Relaxed surfaces of AgGe2As3 (Cc)

Miller indices refer to the conventional cell with roughly a = 7.1 Å, b = 12.4 Å, c = 7.1 Å, beta = 108.0°. A slab's termination, or an adsorbate's site, needn't be the most stable one. Unless it was free, the lattice is the bulk crystal's, which may come from another functional.

A (010) slab with As4Ge2 beyond the crystal's formula (8 Ag, 28 As and 18 Ge atoms), relaxed in r2SCAN:
54
Lattice="7.0199 0 0 -2.7275 13.2812 0 0 0 28.995" pbc="T T F"
As 4.089 4.971 7.564
As 3.5 8.757 7.95
Ge 5.136 7.041 8.096
As 4.436 0.858 8.949
Ge -0.013 9.955 9.082
Ag 2.529 6.435 9.182
As 2.062 3.859 9.322
Ge 4.438 3.275 9.435
As 4.531 10.447 9.439
As 0.034 7.459 9.5
Ag 3.895 13.002 9.59
Ge 3.697 0.01 11.121
As 0.866 10.751 11.303
As 1.209 0.734 11.361
As 5.696 4.124 11.407
Ge 1.041 3.298 11.465
Ge -1.185 6.613 11.488
As 3.38 7.344 11.547
Ge 3.237 9.883 11.487
As 4.616 0.683 13.251
Ge 4.177 13.255 13.353
Ag 4.577 3.181 13.479
As 2.2 4.097 13.507
Ge 2.103 6.608 13.548
As -0.14 7.451 13.483
Ag -0.201 9.991 13.499
As 4.371 10.747 13.514
Ag 0.742 13.135 15.348
As 1.082 0.76 15.391
Ge 0.972 3.258 15.478
As 5.749 4.105 15.517
As 3.345 7.432 15.546
Ag -1.248 6.626 15.616
Ge 3.167 9.955 15.579
As 0.877 10.643 15.714
As 4.575 0.77 17.481
Ge 4.714 3.26 17.507
As 2.272 4.019 17.466
Ge 4.239 13.251 17.45
Ge 2.181 6.569 17.556
As 4.47 10.7 17.579
As -0.172 7.448 17.758
Ge -0.053 9.987 17.853
Ag 2.864 9.706 19.364
As 5.959 4.113 19.485
Ge 0.624 13.23 19.489
As 0.967 0.519 19.599
As 3.462 7.126 19.607
Ag 1.433 3.092 19.813
Ge -1.087 6.602 19.953
As 0.665 10.831 20.022
Ge 4.04 3.694 20.883
As 2.421 5.418 21.077
As 3.011 1.61 21.387

A (010) slab with Ag3As3 beyond the crystal's formula (12 Ag, 30 As and 18 Ge atoms), relaxed in r2SCAN:
60
Lattice="7.0199 0 0 -2.7275 13.2812 0 0 0 28.995" pbc="T T F"
As 2.77 7.035 6.692
As 5.5 4.117 7.288
Ag 0.836 5.09 7.645
Ge 4.707 6.339 7.789
Ag 3.116 9.232 7.858
As 2.289 1.573 8.087
Ge -0.341 10.041 8.955
Ag 0.352 0.107 9.111
As 4.431 0.827 9.145
As -0.471 7.482 9.169
Ag 2.211 6.829 9.27
As 4.347 10.826 9.334
Ge 4.732 3.276 9.44
As 2.268 3.686 9.36
As 0.726 10.705 11.203
Ge -1.296 6.65 11.32
Ge 3.158 10.044 11.321
Ge 0.832 13.241 11.311
As 1.117 0.737 11.523
Ge 1.119 3.242 11.52
As 5.778 4.123 11.491
As 3.299 7.445 11.48
As -0.239 7.426 13.348
As 4.599 0.724 13.359
Ag -0.318 9.955 13.399
As 4.261 10.749 13.441
As 2.215 4.143 13.541
Ge 2.029 6.648 13.468
Ge 4.145 13.244 13.491
Ag 4.614 3.242 13.573
As 1.118 0.807 15.485
Ge 0.964 3.315 15.54
Ag -1.345 6.662 15.504
As 3.218 7.443 15.503
Ge 3.061 9.934 15.471
Ag 0.772 13.164 15.483
As 0.768 10.649 15.593
As 5.733 4.132 15.663
As 4.694 0.801 17.523
As 2.239 4.12 17.51
As 4.32 10.706 17.456
Ge -2.693 13.213 17.509
Ge 2.093 6.716 17.619
Ge 4.661 3.328 17.676
As -0.341 7.385 17.739
Ge -0.255 9.925 17.657
As 3.284 7.508 19.597
Ge 0.919 13.242 19.575
As 1.181 0.343 19.677
Ag 1.14 3.514 19.719
As 5.482 4.165 19.822
As 0.628 10.784 19.829
Ag 3.555 10.072 19.867
Ge 5.616 6.725 19.989
As -1.509 11.498 20.916
Ag 2.055 5.926 21.09
Ge 3.638 3.029 21.206
Ag -0.242 1.783 21.351
As 4.423 0.808 21.724
As 1.703 3.745 22.29

A (010) slab with Ag3As beyond the crystal's formula (12 Ag, 28 As and 18 Ge atoms), relaxed in r2SCAN:
58
Lattice="7.0199 0 0 -2.7275 13.2812 0 0 0 28.995" pbc="T T F"
As 3.19 7.855 6.956
As 5.168 4.296 7.179
Ge 4.875 6.584 7.935
Ag 0.496 4.119 8.005
Ag 2.528 9.86 8.372
As 4.419 0.843 8.977
Ag 2.333 6.705 9.114
Ge -0.079 9.887 9.077
Ge 4.594 3.26 9.328
As -0.25 7.411 9.357
As 4.644 10.802 9.501
As 2.367 4.179 9.642
Ag 3.954 13.256 9.634
Ge 3.746 0.018 11.158
As 0.973 10.742 11.268
As 1.294 0.798 11.412
As 5.755 4.061 11.402
Ge -1.233 6.579 11.436
Ge 1.132 3.329 11.512
As 3.38 7.42 11.464
Ge 3.407 9.973 11.464
As 4.695 0.689 13.291
Ge 7.008 0.026 13.384
As -0.137 7.431 13.424
Ag 4.624 3.212 13.517
Ge 2.142 6.645 13.484
Ag -0.099 9.966 13.457
As 4.495 10.817 13.52
As 2.239 4.138 13.577
As 1.174 0.819 15.409
Ag 0.841 13.186 15.416
As 3.416 7.485 15.463
Ge 3.265 9.986 15.537
Ge 1.017 3.315 15.565
As 5.754 4.08 15.61
Ag -1.19 6.611 15.586
As 0.955 10.664 15.663
Ge 2.335 6.659 17.543
As 4.564 10.742 17.514
Ge -2.665 13.266 17.454
As 4.675 0.712 17.567
Ge 4.671 3.236 17.591
As 2.271 4.1 17.573
As -0.091 7.418 17.746
Ge -0.006 9.968 17.802
As 1.296 0.84 19.324
Ag 2.926 9.971 19.3
As 3.547 7.487 19.516
Ge 0.793 13.194 19.642
As 5.659 4.074 19.665
Ag 1.217 3.357 19.909
Ge -1.181 6.556 19.933
As 0.644 10.779 19.991
Ag 1.442 6.472 20.613
Ag 6.444 0.8 20.963
Ge 3.765 3.236 21.082
As 4.095 0.939 21.795
As 2.078 4.489 22.078

A (010) slab with Ag2As2Ge2 beyond the crystal's formula (6 Ag, 14 As and 10 Ge atoms), relaxed in r2SCAN:
30
Lattice="6.9788 0 0 -2.1588 6.6797 0 0 0 30.8484" pbc="T T F"
Ag 2.205 2.09 8.423
As 0.843 4.248 8.696
Ge 3.34 0.047 9.336
As 5.878 0.69 9.37
Ge -0.865 3.114 9.949
Ag 1.777 3.206 11.002
As 4.327 3.961 11.228
Ge 4.722 6.347 11.381
As 2.224 0.586 11.502
Ag 5.754 3.179 13.215
As 5.703 0.62 13.367
As 1.189 3.982 13.448
Ge 1.231 6.37 13.471
Ge 2.269 3.159 15.447
As 4.654 3.977 15.395
Ge 4.679 6.498 15.402
As 2.244 0.637 15.454
As 5.758 0.642 17.401
Ge 5.8 3.03 17.377
As 1.134 3.96 17.481
Ag 1.185 6.519 17.634
As 4.634 3.926 19.347
Ge 2.312 3.007 19.468
As 1.917 0.622 19.62
Ag 4.187 6.545 19.847
Ge 1.545 6.454 20.9
Ge 5.749 3.387 21.512
As 1.31 4.03 21.479
As 5.412 0.908 22.153
Ag 4.615 5.43 22.425

A (010) slab with As10Ge4 beyond the crystal's formula (8 Ag, 34 As and 20 Ge atoms), relaxed in r2SCAN:
62
Lattice="7.0199 0 0 -2.7275 13.2812 0 0 0 30.9364" pbc="T T F"
As 4.46 6.682 7.537
As 2.702 0.653 7.798
As 5.7 4.609 8.033
Ge 0.885 2.21 8.618
Ge -1.902 12.439 8.786
Ge 2.378 6.408 9.004
As -0.663 6.741 9.101
As 4.504 0.948 9.425
Ge 4.351 3.413 9.763
As 2.054 4.097 9.807
As -1.084 10.374 9.888
As 0.762 0.742 10.788
As 2.928 7.64 11.031
Ag 3.54 10.129 11.154
Ge 3.098 0.326 11.367
Ge 5.155 6.739 11.353
As 0.658 11.083 11.406
As 5.469 4.302 11.768
Ag 0.791 3.1 11.95
Ag 6.85 0.494 13.174
Ag 1.921 6.971 13.273
As -0.512 7.77 13.265
As 4.341 1.124 13.379
Ge -0.565 10.282 13.403
As 4.184 11.184 13.41
Ge 4.188 3.568 13.695
As 1.95 4.449 13.741
Ge 3.278 0.246 15.373
As 0.893 1.099 15.415
Ge 5.526 6.971 15.431
As 3.11 7.714 15.41
Ge 3.067 10.246 15.385
As 0.654 11.008 15.443
As 5.495 4.441 15.635
Ge 0.865 3.61 15.725
Ge 6.607 0.213 17.316
As 4.378 1.109 17.329
Ge 1.899 6.975 17.484
As -0.386 7.855 17.459
As 4.078 11.054 17.469
Ag -0.422 10.436 17.697
Ag 4.33 3.647 17.767
As 1.902 4.453 17.801
Ag 0.492 13.036 19.112
As 0.881 0.964 19.23
As 3.132 7.737 19.474
Ge 2.832 10.246 19.492
Ge 0.552 3.4 19.69
Ag -1.061 6.77 19.693
As 5.347 4.292 20.016
As 0.489 10.626 20.09
As 1.356 6.988 20.944
Ge 6.795 0.057 21.224
As 4.499 0.741 21.23
As 4.233 10.866 21.448
As 1.765 3.372 21.928
Ge 4.795 3.052 22.047
Ge 0.546 9.039 22.085
Ge 0.594 12.076 22.32
As 1.121 1.228 22.977
As 2.441 10.51 23.066
As -0.121 3.288 23.498

A (010) slab with As6Ge6 beyond the crystal's formula (8 Ag, 30 As and 22 Ge atoms), relaxed in r2SCAN:
60
Lattice="7.0199 0 0 -2.7275 13.2812 0 0 0 30.7913" pbc="T T F"
As -2.227 11.031 7.998
As 5.724 4.711 8.519
Ge -0.549 9.363 8.675
Ge 0.836 13.245 8.906
As 0.998 0.007 9.01
As 3.32 7.538 9.302
Ge -1.276 6.934 9.463
As 1.132 10.844 9.457
Ge 0.26 3.28 9.651
Ge 3.366 9.964 9.664
Ag 4.734 3.489 10.685
As 4.53 0.888 11.04
As 2.142 4.248 11.087
Ge 4.074 13.269 11.221
Ge 2.113 6.721 11.325
As -0.173 7.465 11.519
Ag -0.26 10.003 11.452
As 4.341 10.843 11.704
Ge 1.031 3.394 13.148
As 1.119 0.887 13.176
As 5.687 3.988 13.175
Ag 3.562 0.105 13.262
As 3.264 7.522 13.372
Ag 5.567 6.466 13.458
Ge 3.08 9.985 13.588
As 0.846 10.852 13.598
As 2.238 4.122 15.186
Ge 4.638 3.332 15.28
Ge 0.08 0.087 15.357
Ge 2.141 6.65 15.356
As -0.215 7.526 15.41
As 4.673 0.817 15.452
As 4.364 10.848 15.512
Ge -0.264 10.047 15.596
Ag 1.03 3.179 17.196
As 5.724 4.207 17.319
Ge 5.514 6.667 17.299
As 3.277 7.518 17.311
Ge 3.466 0.088 17.529
As 1.105 0.696 17.499
Ag 3.218 10.053 17.652
As 0.793 10.856 17.72
As 2.256 4.168 19.179
As -0.245 7.525 19.178
Ge 4.544 3.413 19.359
Ag 2.185 6.695 19.466
As 4.579 0.948 19.583
Ge -0.533 9.95 19.681
As 4.22 10.844 19.856
Ag 0.147 0.181 19.986
Ge -0.014 13.235 21.025
Ge 1.166 3.59 21.237
Ge -1.223 6.612 21.189
As 5.755 4.167 21.415
As 3.574 7.484 21.493
As 0.672 9.916 21.898
Ge 3.229 9.898 21.96
Ge 1.855 5.992 22.132
As 1.148 1.366 22.162
As 0.193 7.645 22.889

A (010) slab with Ag3As5 beyond the crystal's formula (12 Ag, 32 As and 18 Ge atoms), relaxed in r2SCAN:
62
Lattice="7.0199 0 0 -2.7275 13.2812 0 0 0 28.995" pbc="T T F"
As 3.13 7.474 6.492
As 5.22 4.138 7.178
Ge 4.808 6.474 7.695
Ag 2.827 9.624 7.707
As 0.764 11.138 7.734
As 2.652 0.055 7.923
Ag 0.53 3.994 8.048
Ag 2.269 6.744 8.877
Ag 0.274 0.067 9.24
As 4.654 0.785 9.19
As -0.351 7.445 9.154
Ge 4.554 3.281 9.348
Ge -0.554 9.919 9.376
As 4.226 10.812 9.455
As 2.362 4.24 9.704
Ge 3.642 0.013 11.344
Ge -1.342 6.634 11.277
As 3.229 7.442 11.331
As 5.721 4.116 11.404
As 0.776 10.772 11.369
As 1.223 0.878 11.473
Ge 3.166 9.981 11.463
Ge 1.109 3.386 11.57
As -0.266 7.462 13.276
Ge 6.938 0.064 13.432
As 4.678 0.854 13.356
Ge 2.01 6.691 13.394
Ag -0.302 9.971 13.542
As 4.312 10.84 13.49
Ag 4.591 3.387 13.568
As 2.169 4.211 13.631
As 1.129 0.89 15.428
Ag 5.614 6.647 15.383
As 3.203 7.521 15.419
Ag 3.544 0.068 15.483
Ge 3.12 10.021 15.506
Ge 0.956 3.373 15.633
As 0.866 10.823 15.613
As 5.697 4.136 15.727
Ge 0.05 0.065 17.467
Ge 2.078 6.654 17.474
As 4.431 10.831 17.477
As 4.669 0.807 17.631
As -0.322 7.433 17.574
Ge -0.174 9.962 17.614
Ge 4.622 3.322 17.733
As 2.171 4.126 17.681
As 1.294 0.905 19.342
As 3.139 7.485 19.485
Ge 5.382 6.593 19.582
Ag 3.48 10.018 19.71
Ge 0.767 13.244 19.675
As 0.848 10.743 19.776
As 5.597 4.126 19.857
Ag 1.195 3.419 20.122
Ag 6.486 0.693 21.005
As -1.16 10.017 21.028
Ag 1.746 6.308 21.245
As -0.323 7.82 21.218
Ge 3.729 3.159 21.313
As 4.149 0.826 21.851
As 2.055 4.181 22.503

A (010) slab with Ag4As2Ge2 beyond the crystal's formula (12 Ag, 26 As and 18 Ge atoms), relaxed in r2SCAN:
56
Lattice="7.0199 0 0 -2.7275 13.2812 0 0 0 28.7705" pbc="T T F"
As 5.139 4.324 7.095
Ag 0.472 4.144 7.86
Ge 4.603 6.485 8.038
Ag 3.433 8.791 8.16
As 4.434 0.809 8.874
Ge -0.173 9.994 9.039
As -0.304 7.464 9.113
Ge 4.629 3.204 9.221
Ag 2.16 6.564 9.174
As 4.507 10.776 9.291
As 2.362 4.054 9.456
Ag 3.983 13.272 9.547
Ge 3.747 0.061 11.076
Ge -1.244 6.625 11.243
As 0.911 10.803 11.186
As 1.301 0.852 11.313
As 5.758 4.09 11.284
Ge 3.324 10.069 11.318
Ge 1.137 3.361 11.409
As 3.365 7.522 11.357
As 4.719 0.76 13.195
As -0.165 7.471 13.237
Ge 0.008 0.092 13.291
Ag 4.641 3.283 13.427
Ge 2.113 6.713 13.363
Ag -0.175 9.995 13.354
As 4.436 10.885 13.374
As 2.253 4.212 13.453
As 1.196 0.88 15.321
Ag 0.864 13.25 15.313
Ag -1.283 6.658 15.367
As 3.334 7.573 15.358
Ge 3.228 10.074 15.4
Ge 1.054 3.372 15.454
As 5.791 4.126 15.523
As 0.915 10.732 15.519
Ge 0.093 0.022 17.36
As 4.725 0.779 17.448
As 2.348 4.217 17.419
Ge 2.212 6.775 17.427
As 4.511 10.794 17.399
Ge 4.731 3.307 17.523
As -0.248 7.488 17.55
Ge -0.075 10.028 17.64
As 1.343 0.809 19.248
Ag 2.89 9.919 19.151
Ag 0.875 3.323 19.293
As 3.257 7.411 19.542
Ge 0.866 13.217 19.498
As 5.555 4.24 19.636
Ge -1.348 6.724 19.764
As 0.624 10.815 19.821
Ag 1.188 6.038 20.286
Ag 6.55 1.093 20.925
As 4.147 0.88 21.69
Ge 4.971 3.13 21.812

A (010) slab with Ag2 beyond the crystal's formula (6 Ag, 12 As and 8 Ge atoms), relaxed in r2SCAN:
26
Lattice="6.9788 0 0 -2.1588 6.6797 0 0 0 28.7134" pbc="T T F"
Ag 2.338 5.954 8.642
As 4.661 3.993 8.872
As 2.414 0.788 9.24
Ge 2.375 3.282 9.204
Ag -2.06 6.442 9.563
Ge 5.702 3.571 11.085
As 5.694 1.022 11.323
As 1.201 4.156 11.263
Ge 3.356 0.037 11.353
As 4.651 4.308 13.15
Ge 6.835 0.025 13.299
As 2.198 0.886 13.382
Ag 2.3 3.447 13.474
Ag 5.789 3.447 15.24
As 5.687 0.886 15.331
Ge 3.346 0.025 15.414
As 1.162 4.308 15.564
Ge 6.846 0.037 17.36
As 2.205 1.022 17.39
As 4.69 4.156 17.451
Ge 2.213 3.571 17.629
Ag 1.429 6.442 19.151
As 5.903 0.788 19.474
Ge 5.864 3.282 19.51
As 1.172 3.993 19.842
Ag -1.151 5.954 20.072

A (001) slab (4 Ag, 12 As and 8 Ge atoms), relaxed in RPBE with the first 12 atoms held:
24
Lattice="7.1915 0 0 3.5958 6.2998 0 0 0 25.5033" pbc="T T F"
As 5.033 5.309 10.603
As 5.039 1.161 10.668
As 8.663 3.091 10.65
Ge 7.364 1.054 11.457
Ge 3.918 3.211 11.474
Ag 7.495 5.271 11.496
As 7.531 0.991 14.007
As 3.969 3.209 14.054
As 7.536 5.139 14.071
Ag 2.801 1.029 14.9
Ge 6.416 3.089 14.878
Ge 9.862 5.246 14.86
As 1.911 0.318 6.972
As 9.528 4.254 7.025
Ag 4.433 0.014 7.541
Ge 8.39 2.364 8.224
Ge 4.499 4.673 8.203
As 5.709 2.273 8.313
As 6.552 2.904 17.401
As 10.038 5.231 17.378
As 3.14 1.047 17.562
Ag 5.388 5.182 17.828
Ge 1.81 3.01 17.858
Ge 5.429 0.95 18.65

A (001) slab with N added as an adsorbate (4 Ag, 12 As, 8 Ge and 1 N atoms), relaxed in RPBE with the first 18 atoms held:
25
Lattice="7.1915 0 0 3.5958 6.2998 0 0 0 25.5033" pbc="T T F"
Ge 5.429 0.95 5.603
Ge 1.81 3.01 6.395
Ag 5.388 5.182 6.426
As 3.14 1.047 6.692
As 6.552 2.904 6.852
As 10.038 5.231 6.875
Ag 2.801 1.029 9.353
Ge 6.416 3.089 9.376
Ge 9.862 5.246 9.393
As 7.531 0.991 10.246
As 3.969 3.209 10.2
As 7.536 5.139 10.182
Ge 7.364 1.054 12.797
Ge 3.918 3.211 12.779
Ag 7.495 5.271 12.757
As 5.039 1.161 13.586
As 8.663 3.091 13.603
As 5.033 5.309 13.65
As 5.485 1.958 15.978
Ge 2.234 2.789 16.081
N 4.174 3.227 16.099
Ge 4.166 5.197 16.092
Ag 3.832 0.076 16.943
As 1.481 0.82 17.448
As 9.311 4.856 17.432

A (001) slab with N added as an adsorbate (4 Ag, 12 As, 8 Ge and 1 N atoms), relaxed in RPBE with the first 18 atoms held:
25
Lattice="7.1915 0 0 3.5958 6.2998 0 0 0 25.5033" pbc="T T F"
Ge 5.429 0.95 5.603
Ge 1.81 3.01 6.395
Ag 5.388 5.182 6.426
As 3.14 1.047 6.692
As 6.552 2.904 6.852
As 10.038 5.231 6.875
Ag 2.801 1.029 9.353
Ge 6.416 3.089 9.376
Ge 9.862 5.246 9.393
As 7.531 0.991 10.246
As 3.969 3.209 10.2
As 7.536 5.139 10.182
Ge 7.364 1.054 12.797
Ge 3.918 3.211 12.779
Ag 7.495 5.271 12.757
As 5.039 1.161 13.586
As 8.663 3.091 13.603
As 5.033 5.309 13.65
As 5.974 2.032 16.065
Ge 1.549 2.551 16.067
Ge 4.483 5.08 16.148
N 5.583 3.637 16.542
Ag 7.899 6.241 16.871
As 9.618 4.44 17.377
As 1.927 0.613 17.472

A (001) slab (4 Ag, 12 As and 8 Ge atoms), relaxed in RPBE with the first 18 atoms held:
24
Lattice="7.1915 0 0 3.5958 6.2998 0 0 0 25.5033" pbc="T T F"
Ge 5.429 0.95 5.603
Ge 1.81 3.01 6.395
Ag 5.388 5.182 6.426
As 3.14 1.047 6.692
As 6.552 2.904 6.852
As 10.038 5.231 6.875
Ag 2.801 1.029 9.353
Ge 6.416 3.089 9.376
Ge 9.862 5.246 9.393
As 7.531 0.991 10.246
As 3.969 3.209 10.2
As 7.536 5.139 10.182
Ge 7.364 1.054 12.797
Ge 3.918 3.211 12.779
Ag 7.495 5.271 12.757
As 5.039 1.161 13.586
As 8.663 3.091 13.603
As 5.033 5.309 13.65
As 4.954 2.15 15.909
Ge 2.447 2.336 15.932
Ge 4.621 4.856 16.1
Ag 7.922 5.924 17.157
As 1.903 0.423 17.428
As 2.642 4.279 17.413

A (001) slab with H added as an adsorbate (4 Ag, 12 As, 8 Ge and 1 H atoms), relaxed in RPBE with the first 18 atoms held:
25
Lattice="7.1915 0 0 3.5958 6.2998 0 0 0 25.5033" pbc="T T F"
Ge 5.429 0.95 5.603
Ge 1.81 3.01 6.395
Ag 5.388 5.182 6.426
As 3.14 1.047 6.692
As 6.552 2.904 6.852
As 10.038 5.231 6.875
Ag 2.801 1.029 9.353
Ge 6.416 3.089 9.376
Ge 9.862 5.246 9.393
As 7.531 0.991 10.246
As 3.969 3.209 10.2
As 7.536 5.139 10.182
Ge 7.364 1.054 12.797
Ge 3.918 3.211 12.779
Ag 7.495 5.271 12.757
As 5.039 1.161 13.586
As 8.663 3.091 13.603
As 5.033 5.309 13.65
Ge 8.778 3.049 16.153
Ge 4.897 5.341 16.184
Ag 4.942 0.888 16.279
As 6.257 3.207 16.723
As 2.468 0.981 17.214
As 9.826 5.058 17.168
H 6.471 3.543 18.208

A (001) slab with H added as an adsorbate (4 Ag, 12 As, 8 Ge and 1 H atoms), relaxed in RPBE with the first 18 atoms held:
25
Lattice="7.1915 0 0 3.5958 6.2998 0 0 0 25.5033" pbc="T T F"
As 1.911 0.318 5.722
As 9.528 4.254 5.775
Ag 4.433 0.014 6.291
Ge 8.39 2.364 6.974
Ge 4.499 4.673 6.953
As 5.709 2.273 7.063
As 5.039 1.161 9.418
As 8.663 3.091 9.4
As 5.033 5.309 9.353
Ge 7.364 1.054 10.207
Ge 3.918 3.211 10.224
Ag 7.495 5.271 10.246
As 7.531 0.991 12.757
As 3.969 3.209 12.804
As 7.536 5.139 12.821
Ag 2.801 1.029 13.65
Ge 6.416 3.089 13.628
Ge 9.862 5.246 13.61
As 6.469 3.057 16.146
As 9.967 5.363 16.124
As 3.032 1.221 16.245
Ag 5.318 5.336 16.589
Ge 8.892 3.212 16.83
Ge 5.292 1.086 17.311
H 8.755 3.408 18.379

A (001) slab (4 Ag, 12 As and 8 Ge atoms), relaxed in RPBE with the first 18 atoms held:
24
Lattice="7.1915 0 0 3.5958 6.2998 0 0 0 25.5033" pbc="T T F"
Ge 5.429 0.95 5.603
Ge 1.81 3.01 6.395
Ag 5.388 5.182 6.426
As 3.14 1.047 6.692
As 6.552 2.904 6.852
As 10.038 5.231 6.875
Ag 2.801 1.029 9.353
Ge 6.416 3.089 9.376
Ge 9.862 5.246 9.393
As 7.531 0.991 10.246
As 3.969 3.209 10.2
As 7.536 5.139 10.182
Ge 7.364 1.054 12.797
Ge 3.918 3.211 12.779
Ag 7.495 5.271 12.757
As 5.039 1.161 13.586
As 8.663 3.091 13.603
As 5.033 5.309 13.65
As 5.713 2.292 15.951
Ge 8.389 2.377 16.032
Ge 4.501 4.688 16.055
Ag 4.44 0.036 16.73
As 9.527 4.269 17.238
As 1.914 0.332 17.292
